Relaxed surfaces of Zn3Al2SeS5 (R3)

Miller indices refer to the conventional cell with roughly a = 6.7 Å, c = 18.5 Å. A slab's termination, or an adsorbate's site, needn't be the most stable one. Unless it was free, the lattice is the bulk crystal's, which may come from another functional.

A (11-20) slab (8 Al, 20 S, 4 Se and 12 Zn atoms), relaxed in r2SCAN+rVV10 with the first 16 atoms held:
44
Lattice="7.1976 0 0 1.1578 9.6921 0 0 0 27.1515" pbc="T T F"
Al 2.567 1.6 12.418
S 4.504 2.807 12.418
Al 0.62 4.871 12.418
S 2.563 6.083 12.418
Se 7.466 9.138 12.418
Zn 6.226 1.57 13.447
S 0.967 2.862 13.4
Zn 2.123 8.156 13.503
Zn 4.2 4.822 13.601
S 6.217 5.988 13.563
S 4.096 9.392 13.588
Al 3.639 0.025 15.715
S 5.583 1.237 15.715
Se 3.289 4.292 15.715
Al 6.744 6.446 15.715
S 1.484 7.653 15.715
S 6.594 5.889 6.872
Zn 4.817 5.001 7.583
Se 3.276 4.154 8.995
Al 7.009 6.407 8.982
S 1.653 7.665 8.983
S 5.693 1.145 9.111
Al 5.214 9.624 9.869
Zn 3.135 6.33 10.097
S 5.232 7.454 10.057
Zn 5.196 3.195 10.174
S 2.165 1.023 10.285
S 7.158 4.502 10.295
Zn 1.262 9.521 10.27
S 5.16 7.712 16.679
Zn 3.235 6.425 16.77
S 2.059 1.089 16.926
Zn 5.016 3.228 16.932
S 6.992 4.551 16.906
Zn 1.159 9.632 16.923
Al 1.218 4.574 18.575
S 2.745 6.049 19.033
Al 2.761 1.399 19.117
S 4.512 2.844 19.141
Se 7.455 9.016 19.078
Zn 6.355 1.617 19.488
Zn 2.422 8.294 19.628
S 1.068 2.821 19.915
S 4.149 9.369 20.413

A (11-20) slab (8 Al, 20 S, 4 Se and 12 Zn atoms), relaxed in r2SCAN+rVV10 with the first 22 atoms held:
44
Lattice="7.1976 0 0 1.1578 9.6921 0 0 0 25.0131" pbc="T T F"
Al 3.639 0.025 10.267
S 5.583 1.237 10.267
Se 3.289 4.292 10.267
Al 6.744 6.446 10.267
S 1.484 7.653 10.267
S 5.145 7.708 11.248
Zn 3.206 6.416 11.295
S 2.039 1.142 11.412
Zn 5.142 3.31 11.351
S 7.116 4.546 11.437
Zn 1.18 9.668 11.45
Al 2.567 1.6 13.563
S 4.504 2.807 13.563
Al 0.62 4.871 13.563
S 2.563 6.083 13.563
Se 7.466 9.138 13.563
S 0.967 2.862 14.545
Zn 6.226 1.57 14.592
Zn 2.123 8.156 14.648
Zn 4.2 4.822 14.746
S 6.217 5.988 14.709
S 4.096 9.392 14.733
Se 7.768 9.239 6.513
S 4.462 2.806 6.854
S 2.697 6.099 6.964
Al 2.674 1.789 7.516
S 0.746 2.8 7.644
Al 0.993 4.97 7.641
Zn 5.961 1.288 7.863
Zn 2.003 8.162 7.954
Zn 4.257 4.762 8.111
S 6.283 5.998 8.112
S 4.101 9.396 8.163
Al 3.569 0.089 16.907
S 5.586 1.275 16.884
Se 3.288 4.263 16.913
Al 6.804 6.345 16.906
S 1.507 7.68 16.89
Zn 3.429 6.528 17.404
Zn 0.343 0.24 17.469
Zn 5.454 3.55 17.505
S 5.255 7.756 17.835
S 2.172 1.145 18.202
S 7.209 4.639 18.184

A (11-23) slab (8 Al, 20 S, 4 Se and 12 Zn atoms), relaxed in r2SCAN+rVV10 with the first 17 atoms held:
44
Lattice="7.1976 0 0 3.0199 11.0135 0 0 0 25.4581" pbc="T T F"
S 2.039 7.35 10.799
S 10.135 10.923 10.944
S 8.165 3.78 10.966
Se 3.289 1.072 11.231
S 4.504 4.686 11.347
S 5.583 8.337 11.388
Zn 4.2 2.737 12.637
Zn 6.226 10.227 12.686
Zn 5.142 6.451 12.772
Al 6.744 0.124 13.165
Al 7.817 3.777 13.202
S 6.217 2.257 13.701
S 7.116 5.83 13.845
S 8.165 9.701 13.867
Se 3.289 6.993 14.132
S 4.504 10.607 14.249
S 2.563 3.244 14.289
S 1.86 1.344 7.534
Zn 8.152 5.122 7.826
Al 5.424 10.32 8.049
S 3.871 8.823 8.089
S 3.015 4.635 8.235
Se 6.196 6.102 8.225
S 7.513 9.725 8.347
S 5.528 2.283 8.51
Al 3.337 2.375 8.753
Zn 7.194 7.854 9.69
Zn 5.215 0.364 9.815
Zn 6.128 4.143 9.764
Al 3.638 8.853 10.289
Al 2.571 5.251 10.405
Zn 4.059 8.67 15.622
Zn 2.305 1.362 15.722
Zn 3.167 5.165 15.705
Al 6.708 6.129 16.077
Al 7.732 9.635 16.113
S 6.093 8.218 16.631
S 4.271 0.69 16.785
S 5.18 4.692 16.855
S 8.578 5.517 17.151
S 9.632 9.146 17.188
Zn 6.487 0.4 17.28
Zn 7.185 3.691 17.277
Se 1.08 1.728 17.808

A (10-10) slab (12 Al, 30 S, 6 Se and 18 Zn atoms), relaxed in r2SCAN+rVV10 with the first 22 atoms held:
66
Lattice="6.5933 0 0 0 18.3258 0 0 0 23.6602" pbc="T T F"
Zn 4.325 6.115 10.829
S 4.442 14.552 10.777
Al 0 3.102 10.886
S 0 5.393 10.886
S 4.278 8.443 10.9
Se 0 11.17 10.886
Zn 4.48 12.223 10.853
Al 0 15.242 10.886
S 0 17.524 10.886
Zn 4.381 0.006 10.975
S 4.467 2.334 10.98
S 1.145 2.334 12.68
Zn 1.029 12.223 12.732
Zn 1.183 0.006 12.757
Al 3.297 3.024 12.789
S 3.297 5.307 12.789
Al 3.297 9.211 12.789
S 3.297 11.501 12.789
S 0.981 14.552 12.803
Se 3.297 17.278 12.789
Zn 1.085 6.115 12.878
S 1.17 8.443 12.883
S 4.21 2.271 6.715
Se 0.199 17.496 6.737
S 0.015 5.221 6.91
S 4.053 14.624 6.926
S 0.098 11.586 7.098
Zn 4.81 0.175 7.292
S 4.522 8.581 7.283
Al 5.995 3.112 7.472
Zn 4.722 12.664 7.502
Zn 4.754 6.302 7.574
Al 6.337 9.656 8.021
Zn 1.126 5.857 8.839
S 1.211 8.267 8.837
Zn 1.025 18.206 8.765
Se 3.349 5.049 8.932
Al 3.377 15.337 8.875
S 0.886 2.357 8.97
S 3.281 11.43 8.983
S 3.34 17.629 8.982
Al 3.233 9.177 9.064
Zn 1.114 12.389 9.11
S 1.184 14.642 9.089
S 4.339 14.612 14.284
S 4.455 8.453 14.581
Al 6.421 15.39 14.551
S 6.588 11.385 14.697
Zn 4.44 12.335 14.745
S 6.572 17.66 14.71
S 4.128 2.29 14.77
Se 0.031 5.096 14.771
Zn 4.436 6.077 14.78
Al 0.062 9.042 14.801
Zn 4.24 18.22 14.762
Al 2.646 3.237 16.169
Zn 1.319 6.506 16.202
Zn 1.328 12.429 16.179
Al 3.092 14.957 16.161
Zn 1.537 0.035 16.33
S 0.811 14.674 16.432
S 3.236 5.318 16.656
S 0.976 8.614 16.712
S 3.422 17.137 16.726
Se 3.52 12.617 17.007
S 1.19 2.051 17.191

A (10-11) slab (4 Al, 10 S, 2 Se and 6 Zn atoms), relaxed in r2SCAN+rVV10 with the first 8 atoms held:
22
Lattice="6.5933 0 0 -3.2967 6.3983 0 0 0 24.0182" pbc="T T F"
Al 0 2.887 10.385
S 4.442 2.196 10.487
Zn 1.183 6.394 11.252
Se 3.297 5.398 11.597
S 0.981 2.799 12.421
Zn 1.029 0.555 13.046
S 0 6.281 13.315
Al 0 4.094 13.997
S 4.147 1.092 6.845
S 3.358 4.498 7.793
Zn 1.456 5.689 7.884
Al 3.341 2.311 8.456
S 1.165 1.673 8.896
Zn -2.12 5.798 9.283
S 0.038 5.048 9.699
Al 3.072 4.618 14.186
S 4.649 3.139 14.364
S 0.06 0.273 15.124
Zn 4.408 0.941 15.269
S 1.461 3.888 15.642
Zn 1.723 1.655 16.182
Se 3.376 0.627 17.316
